Relaxed structures from a DFT study of one H2S molecule on free-standing pristine hexagonal bilayer SiO2

They can include metastable forms, forms that only their symmetry keeps from distorting, and reference structures, such as a clean host or a free molecule. Many lattices were held, and may come from another functional. Learned potentials proposed many of the starting structures, and made any amorphous part.

A sheet (2 H, 56 O, 1 S and 28 Si atoms), relaxed in r2SCAN+rVV10:
87
Lattice="13.1536 4.5565 0 -10.5229 9.1131 0 0 0 18" pbc="T T F"
O -1.33 2.303 5.445
O 1.301 2.252 5.438
O 3.932 2.305 5.436
O -5.232 4.555 5.439
O 0.03 4.556 5.44
O 5.292 4.557 5.437
O 10.551 4.556 5.438
O -6.59 6.809 5.437
O -1.33 6.808 5.44
O 3.931 6.809 5.439
O 9.193 6.809 5.44
O -3.96 6.858 5.438
O 1.3 6.861 5.44
O 6.562 6.86 5.44
O -7.861 9.113 5.431
O -2.602 9.111 5.438
O 2.661 9.113 5.438
O -3.96 11.366 5.436
O -1.329 11.414 5.435
O 1.302 11.366 5.432
O 3.933 11.417 5.437
Si 2.632 1.518 5.969
Si 0.001 3.038 5.977
Si 5.263 3.038 5.971
Si -5.261 6.074 5.973
Si 0 6.075 5.976
Si 5.261 6.076 5.974
Si 10.522 6.075 5.978
Si -7.891 7.596 5.969
Si -2.631 7.592 5.974
Si 2.631 7.594 5.974
Si 7.892 7.593 5.976
Si -2.631 10.63 5.971
Si 2.631 10.633 5.969
Si 0 12.149 5.968
O 2.634 1.512 7.582
O 0.008 3.039 7.589
O 5.263 3.037 7.584
O -5.262 6.075 7.586
O 0 6.076 7.589
O 5.259 6.075 7.587
O 10.519 6.071 7.59
O -7.892 7.6 7.583
O -2.632 7.593 7.587
O 2.631 7.597 7.586
O 7.891 7.594 7.588
O -2.63 10.632 7.584
O 2.627 10.637 7.583
O 0.004 12.145 7.582
Si 2.633 1.521 9.193
Si 0.001 3.038 9.203
Si 5.264 3.038 9.197
Si -5.262 6.073 9.199
Si 0 6.076 9.201
Si 5.259 6.075 9.2
Si 10.522 6.076 9.203
Si -7.891 7.595 9.194
Si -2.632 7.592 9.199
Si 2.63 7.597 9.199
Si 7.891 7.592 9.201
Si -2.63 10.63 9.197
Si 2.631 10.634 9.194
Si -0.002 12.151 9.193
O 3.967 2.245 9.731
O -1.302 2.257 9.729
O 1.335 2.305 9.734
O 6.596 2.308 9.733
O -0.024 4.558 9.738
O 5.226 4.556 9.734
O 10.489 4.554 9.733
O -3.932 6.806 9.735
O 1.329 6.815 9.736
O 6.59 6.807 9.735
O -6.562 6.863 9.731
O -1.301 6.86 9.735
O 3.96 6.862 9.735
O 9.22 6.859 9.737
O -7.929 9.114 9.738
O -2.665 9.112 9.733
O 2.601 9.117 9.732
O 7.857 9.112 9.735
O -1.296 11.357 9.731
O 1.334 11.426 9.738
O 3.958 11.372 9.731
H -9.467 9.183 11.727
H 2.024 12.77 11.774
S 2.648 13.65 12.568

A sheet (2 H, 56 O, 1 S and 28 Si atoms), relaxed in r2SCAN+rVV10:
87
Lattice="13.1536 4.5565 0 -10.5229 9.1131 0 0 0 18" pbc="T T F"
O 1.296 2.246 5.489
O -1.335 2.314 5.494
O 3.927 2.315 5.495
O -5.221 4.56 5.498
O 0.039 4.559 5.496
O 5.302 4.56 5.497
O 10.561 4.558 5.49
O -6.597 6.802 5.499
O -1.335 6.803 5.497
O 3.927 6.803 5.499
O 9.188 6.803 5.496
O -3.966 6.871 5.499
O 1.297 6.871 5.498
O 6.557 6.872 5.498
O -7.852 9.114 5.497
O -2.592 9.115 5.497
O 2.671 9.115 5.499
O -3.966 11.359 5.496
O -1.336 11.426 5.496
O 1.295 11.359 5.498
O 3.926 11.428 5.504
Si 2.63 1.521 6.027
Si 0.001 3.039 6.026
Si 5.261 3.041 6.031
Si -5.262 6.078 6.035
Si 0.001 6.078 6.032
Si 5.262 6.078 6.033
Si 10.522 6.076 6.027
Si -7.892 7.596 6.036
Si -2.63 7.596 6.033
Si 2.631 7.597 6.034
Si 7.892 7.597 6.032
Si -2.632 10.633 6.031
Si 2.63 10.633 6.036
Si -0.001 12.153 6.028
O 2.625 1.527 7.64
O 0.003 3.035 7.64
O 5.261 3.04 7.644
O -5.261 6.077 7.647
O 0.001 6.075 7.644
O 5.264 6.078 7.646
O 10.525 6.071 7.641
O -7.887 7.6 7.648
O -2.628 7.596 7.646
O 2.631 7.595 7.647
O 7.894 7.596 7.645
O -2.632 10.634 7.644
O 2.624 10.631 7.648
O -0.004 12.161 7.642
Si 2.632 1.519 9.251
Si 0 3.038 9.251
Si 5.26 3.041 9.256
Si -5.259 6.078 9.26
Si 0.002 6.076 9.257
Si 5.264 6.079 9.258
Si 10.523 6.076 9.252
Si -7.891 7.594 9.262
Si -2.627 7.596 9.259
Si 2.632 7.595 9.26
Si 7.894 7.597 9.258
Si -2.633 10.633 9.257
Si 2.63 10.632 9.262
Si -0.001 12.15 9.253
O -1.3 2.252 9.79
O 1.323 2.293 9.796
O 3.953 2.266 9.79
O 6.584 2.297 9.792
O -0.026 4.555 9.789
O 5.24 4.559 9.793
O 10.504 4.558 9.797
O -3.929 6.814 9.794
O 1.332 6.807 9.794
O 6.593 6.815 9.794
O -6.56 6.861 9.797
O -1.299 6.858 9.794
O 3.962 6.86 9.794
O 9.223 6.857 9.79
O -7.912 9.117 9.791
O -2.651 9.115 9.793
O 2.599 9.112 9.796
O 7.871 9.115 9.795
O -1.308 11.379 9.791
O 1.322 11.41 9.791
O 3.964 11.361 9.786
H 0.553 0.933 11.78
H 12.028 4.557 11.84
S 2.663 13.609 12.511

A sheet (2 H, 56 O, 1 S and 28 Si atoms), relaxed in r2SCAN+rVV10:
87
Lattice="13.1536 4.5565 0 -10.5229 9.1131 0 0 0 18" pbc="T T F"
O 3.966 2.258 6.816
O -0.046 4.562 6.815
O -6.548 6.869 6.824
O 9.203 6.864 6.812
O 2.598 9.101 6.814
O -1.308 11.355 6.815
O -1.308 2.252 6.879
O 1.337 2.321 6.877
O 6.592 2.306 6.858
O 5.238 4.556 6.852
O 10.496 4.553 6.886
O -3.92 6.795 6.852
O 1.331 6.798 6.858
O 6.581 6.815 6.851
O -1.294 6.873 6.852
O 3.956 6.853 6.851
O -7.915 9.115 6.87
O -2.674 9.11 6.851
O 7.854 9.116 6.858
O 3.975 11.344 6.876
O 1.331 11.405 6.879
Si 2.646 1.53 7.389
Si 5.257 3.036 7.384
Si -0.003 3.055 7.391
Si -5.26 6.08 7.385
Si -0.003 6.07 7.384
Si 5.256 6.073 7.387
Si 10.493 6.09 7.376
Si -7.876 7.588 7.386
Si -2.629 7.593 7.387
Si 2.628 7.593 7.384
Si 7.881 7.596 7.383
Si -2.632 10.629 7.384
Si 2.637 10.607 7.393
Si -0.016 12.128 7.385
H 11.983 4.77 8.931
S -10.387 9.081 8.948
O 2.743 1.57 8.998
O 5.251 3.034 8.999
O -0.015 3.158 8.997
O -5.267 6.086 9
O -0.008 6.061 8.999
O 5.262 6.073 8.999
O 10.429 6.113 8.995
O -7.805 7.559 8.999
O -2.63 7.595 8.999
O 2.633 7.599 9
O 7.903 7.584 8.998
O 2.634 10.485 8.999
O -2.613 10.632 8.998
O -0.089 12.099 8.996
H -10.365 9.075 10.288
Si 2.653 1.535 10.605
Si 5.262 3.036 10.613
Si -0.002 3.059 10.602
Si -5.255 6.078 10.614
Si -0.001 6.071 10.613
Si 5.259 6.072 10.61
Si 10.497 6.088 10.612
Si -7.867 7.582 10.609
Si -2.626 7.593 10.611
Si 2.631 7.59 10.614
Si 7.885 7.594 10.612
Si -2.629 10.628 10.612
Si 2.637 10.6 10.602
Si -0.014 12.128 10.607
O -1.305 2.251 11.114
O 1.335 2.315 11.115
O 6.596 2.305 11.14
O 5.24 4.555 11.147
O 10.505 4.552 11.109
O -3.919 6.797 11.148
O 1.332 6.8 11.141
O 3.957 6.849 11.148
O 6.584 6.814 11.146
O -1.293 6.871 11.147
O -7.933 9.115 11.117
O -2.67 9.111 11.147
O 7.859 9.113 11.14
O 1.333 11.404 11.116
O 3.97 11.355 11.117
O 3.972 2.255 11.185
O -0.041 4.562 11.182
O -6.544 6.867 11.179
O 9.206 6.86 11.179
O 2.607 9.098 11.188
O -1.305 11.356 11.18

A sheet (2 H, 56 O, 1 S and 28 Si atoms), relaxed in r2SCAN+rVV10:
87
Lattice="13.1536 4.5565 0 -10.5229 9.1131 0 0 0 18" pbc="T T F"
S -0.038 0.044 5.438
H 11.869 4.561 5.929
H -10.026 9.016 6.657
O -1.289 2.226 8.266
O 3.978 2.22 8.263
O 1.345 2.329 8.265
O 6.608 2.332 8.263
O -0.061 4.557 8.258
O 5.198 4.555 8.262
O 10.467 4.556 8.255
O -3.917 6.782 8.261
O 1.344 6.784 8.26
O 6.604 6.782 8.261
O -6.546 6.889 8.263
O -1.287 6.887 8.261
O 3.974 6.886 8.261
O 9.234 6.883 8.262
O -7.964 9.112 8.259
O -2.692 9.113 8.262
O 2.571 9.114 8.26
O 7.83 9.113 8.262
O -1.286 11.341 8.263
O 3.975 11.344 8.263
O 1.345 11.447 8.266
Si 2.631 1.519 8.798
Si -0.002 3.039 8.793
Si 5.261 3.037 8.797
Si -5.261 6.075 8.797
Si -0.001 6.075 8.794
Si 5.259 6.074 8.796
Si 10.52 6.076 8.799
Si -7.891 7.593 8.8
Si -2.631 7.594 8.796
Si 2.629 7.595 8.794
Si 7.889 7.593 8.796
Si -2.631 10.632 8.797
Si 2.63 10.631 8.795
Si -0.002 12.151 8.8
O 2.633 1.514 10.41
O -0.002 3.038 10.406
O 5.26 3.037 10.41
O -5.263 6.075 10.409
O -0.001 6.075 10.406
O 5.26 6.074 10.408
O 10.517 6.067 10.41
O -7.891 7.597 10.411
O -2.632 7.594 10.408
O 2.63 7.595 10.407
O 7.891 7.593 10.409
O -2.63 10.632 10.41
O 2.632 10.631 10.408
O -0.005 12.157 10.411
Si 2.63 1.518 12.023
Si -0.002 3.037 12.018
Si 5.26 3.037 12.022
Si -5.262 6.075 12.022
Si -0.001 6.074 12.019
Si 5.259 6.075 12.021
Si 10.52 6.073 12.023
Si -7.893 7.594 12.024
Si -2.632 7.593 12.021
Si 2.629 7.594 12.02
Si 7.89 7.593 12.021
Si -2.632 10.631 12.023
Si 2.63 10.631 12.021
Si -0.002 12.151 12.024
O -1.308 2.26 12.554
O 1.323 2.294 12.554
O 3.954 2.261 12.558
O 6.585 2.295 12.557
O -0.022 4.556 12.555
O 5.24 4.556 12.557
O 10.5 4.556 12.562
O -3.936 6.815 12.557
O 1.324 6.816 12.555
O 6.585 6.817 12.557
O -6.567 6.852 12.558
O -1.306 6.851 12.556
O 3.954 6.851 12.556
O 9.215 6.852 12.558
O -7.913 9.113 12.56
O -2.653 9.112 12.557
O 2.609 9.112 12.556
O 7.87 9.112 12.557
O -1.306 11.372 12.559
O 1.325 11.409 12.555
O 3.955 11.373 12.557
